Relaxed structures: LuNb2Al4

Biaxial strain was applied to LuNb2Al4 in the (001) plane. Positive strain is tensile. Indices refer to the conventional cell of the ordered crystal (I4/mmm). The atoms and the rest of the lattice relaxed, so that the only stress is the imposed one.

LuNb2Al4 (I4/mmm), relaxed in r2SCAN (our DFT code):
{"group": "I4/mmm", "cell": {"a": 6.826, "c": 5.451}, "sites": [["Al", "8h", 0.1947, 0.1947, 0.5], ["Lu", "2a", 0, 0, 0], ["Nb", "4d", 0, 0.5, 0.25]]}

LuNb2Al4 (I4/mmm), relaxed in vdW-DF2 (VASP):
{"group": "I4/mmm", "cell": {"a": 6.901, "c": 5.586}, "sites": [["Al", "8h", 0.1948, 0.1948, 0.5], ["Lu", "2a", 0, 0, 0], ["Nb", "4d", 0, 0.5, 0.25]]}

LuNb2Al4 (I4/mmm), relaxed in r2SCAN+SOC (our DFT code):
{"group": "I4/mmm", "cell": {"a": 6.824, "c": 5.452}, "sites": [["Al", "8h", 0.1948, 0.1948, 0.5], ["Lu", "2a", 0, 0, 0], ["Nb", "4d", 0, 0.5, 0.25]]}

LuNb2Al4 (I4/mmm), +1% biaxial strain in the (001) plane, relaxed in r2SCAN (our DFT code):
{"group": "I4/mmm", "cell": {"a": 6.895, "c": 5.417}, "sites": [["Al", "8h", 0.1945, 0.1945, 0.5], ["Lu", "2a", 0, 0, 0], ["Nb", "4d", 0, 0.5, 0.25]]}

LuNb2Al4 (I4/mmm), +1% biaxial strain in the (001) plane, relaxed in PBEsol (our DFT code):
{"group": "I4/mmm", "cell": {"a": 6.866, "c": 5.368}, "sites": [["Al", "8h", 0.1947, 0.1947, 0.5], ["Lu", "2a", 0, 0, 0], ["Nb", "4d", 0, 0.5, 0.25]]}

LuNb2Al4 (I4/mmm), +1% biaxial strain in the (001) plane, relaxed in vdW-DF2 (VASP):
{"group": "I4/mmm", "cell": {"a": 6.971, "c": 5.551}, "sites": [["Al", "8h", 0.1947, 0.1947, 0.5], ["Lu", "2a", 0, 0, 0], ["Nb", "4d", 0, 0.5, 0.25]]}

LuNb2Al4 (I4/mmm), +1% biaxial strain in the (001) plane, relaxed in r2SCAN+SOC (our DFT code):
{"group": "I4/mmm", "cell": {"a": 6.892, "c": 5.419}, "sites": [["Al", "8h", 0.1946, 0.1946, 0.5], ["Lu", "2a", 0, 0, 0], ["Nb", "4d", 0, 0.5, 0.25]]}

LuNb2Al4 (I4/mmm), +1% biaxial strain in the (001) plane, relaxed in HSE06 (our DFT code):
{"group": "I4/mmm", "cell": {"a": 6.877, "c": 5.459}, "sites": [["Al", "8h", 0.196, 0.196, 0.5], ["Lu", "2a", 0, 0, 0], ["Nb", "4d", 0, 0.5, 0.25]]}

LuNb2Al4 (I4/mmm), +2% biaxial strain in the (001) plane, relaxed in r2SCAN (our DFT code):
{"group": "I4/mmm", "cell": {"a": 6.963, "c": 5.38}, "sites": [["Al", "8h", 0.1941, 0.1941, 0.5], ["Lu", "2a", 0, 0, 0], ["Nb", "4d", 0, 0.5, 0.25]]}

LuNb2Al4 (I4/mmm), +2% biaxial strain in the (001) plane, relaxed in PBEsol (our DFT code):
{"group": "I4/mmm", "cell": {"a": 6.934, "c": 5.322}, "sites": [["Al", "8h", 0.1942, 0.1942, 0.5], ["Lu", "2a", 0, 0, 0], ["Nb", "4d", 0, 0.5, 0.25]]}

LuNb2Al4 (I4/mmm), +2% biaxial strain in the (001) plane, relaxed in vdW-DF2 (VASP):
{"group": "I4/mmm", "cell": {"a": 7.04, "c": 5.516}, "sites": [["Al", "8h", 0.1945, 0.1945, 0.5], ["Lu", "2a", 0, 0, 0], ["Nb", "4d", 0, 0.5, 0.25]]}

LuNb2Al4 (I4/mmm), +2% biaxial strain in the (001) plane, relaxed in r2SCAN+SOC (our DFT code):
{"group": "I4/mmm", "cell": {"a": 6.96, "c": 5.381}, "sites": [["Al", "8h", 0.1942, 0.1942, 0.5], ["Lu", "2a", 0, 0, 0], ["Nb", "4d", 0, 0.5, 0.25]]}

LuNb2Al4 (I4/mmm), +2% biaxial strain in the (001) plane, relaxed in HSE06 (our DFT code):
{"group": "I4/mmm", "cell": {"a": 6.945, "c": 5.432}, "sites": [["Al", "8h", 0.196, 0.196, 0.5], ["Lu", "2a", 0, 0, 0], ["Nb", "4d", 0, 0.5, 0.25]]}

LuNb2Al4 (I4/mmm), +3% biaxial strain in the (001) plane, relaxed in r2SCAN (our DFT code):
{"group": "I4/mmm", "cell": {"a": 7.031, "c": 5.336}, "sites": [["Al", "8h", 0.1936, 0.1936, 0.5], ["Lu", "2a", 0, 0, 0], ["Nb", "4d", 0, 0.5, 0.25]]}

LuNb2Al4 (I4/mmm), +3% biaxial strain in the (001) plane, relaxed in PBEsol (our DFT code):
{"group": "I4/mmm", "cell": {"a": 7.002, "c": 5.272}, "sites": [["Al", "8h", 0.1935, 0.1935, 0.5], ["Lu", "2a", 0, 0, 0], ["Nb", "4d", 0, 0.5, 0.25]]}

LuNb2Al4 (I4/mmm), +3% biaxial strain in the (001) plane, relaxed in vdW-DF2 (VASP):
{"group": "I4/mmm", "cell": {"a": 7.109, "c": 5.478}, "sites": [["Al", "8h", 0.1942, 0.1942, 0.5], ["Lu", "2a", 0, 0, 0], ["Nb", "4d", 0, 0.5, 0.25]]}

LuNb2Al4 (I4/mmm), +3% biaxial strain in the (001) plane, relaxed in r2SCAN+SOC (our DFT code):
{"group": "I4/mmm", "cell": {"a": 7.028, "c": 5.338}, "sites": [["Al", "8h", 0.1937, 0.1937, 0.5], ["Lu", "2a", 0, 0, 0], ["Nb", "4d", 0, 0.5, 0.25]]}

LuNb2Al4 (I4/mmm), +3% biaxial strain in the (001) plane, relaxed in HSE06 (our DFT code):
{"group": "I4/mmm", "cell": {"a": 7.013, "c": 5.401}, "sites": [["Al", "8h", 0.1958, 0.1958, 0.5], ["Lu", "2a", 0, 0, 0], ["Nb", "4d", 0, 0.5, 0.25]]}

LuNb2Al4 (I4/mmm), +3% biaxial strain in the (001) plane, other dimensions held, relaxed in r2SCAN (our DFT code):
{"group": "I4/mmm", "cell": {"a": 7.031, "c": 5.452}, "sites": [["Al", "8h", 0.1946, 0.1946, 0.5], ["Lu", "2a", 0, 0, 0], ["Nb", "4d", 0, 0.5, 0.25]]}

LuNb2Al4 (I4/mmm), +3% biaxial strain in the (001) plane, other dimensions held, relaxed in PBEsol (our DFT code):
{"group": "I4/mmm", "cell": {"a": 7.002, "c": 5.409}, "sites": [["Al", "8h", 0.1949, 0.1949, 0.5], ["Lu", "2a", 0, 0, 0], ["Nb", "4d", 0, 0.5, 0.25]]}

LuNb2Al4 (I4/mmm), +3% biaxial strain in the (001) plane, other dimensions held, relaxed in vdW-DF2 (VASP):
{"group": "I4/mmm", "cell": {"a": 7.109, "c": 5.585}, "sites": [["Al", "8h", 0.1951, 0.1951, 0.5], ["Lu", "2a", 0, 0, 0], ["Nb", "4d", 0, 0.5, 0.25]]}

LuNb2Al4 (I4/mmm), +3% biaxial strain in the (001) plane, other dimensions held, relaxed in r2SCAN+SOC (our DFT code):
{"group": "I4/mmm", "cell": {"a": 7.028, "c": 5.452}, "sites": [["Al", "8h", 0.1947, 0.1947, 0.5], ["Lu", "2a", 0, 0, 0], ["Nb", "4d", 0, 0.5, 0.25]]}

LuNb2Al4 (I4/mmm), +3% biaxial strain in the (001) plane, other dimensions held, relaxed in HSE06 (our DFT code):
{"group": "I4/mmm", "cell": {"a": 7.013, "c": 5.484}, "sites": [["Al", "8h", 0.1963, 0.1963, 0.5], ["Lu", "2a", 0, 0, 0], ["Nb", "4d", 0, 0.5, 0.25]]}
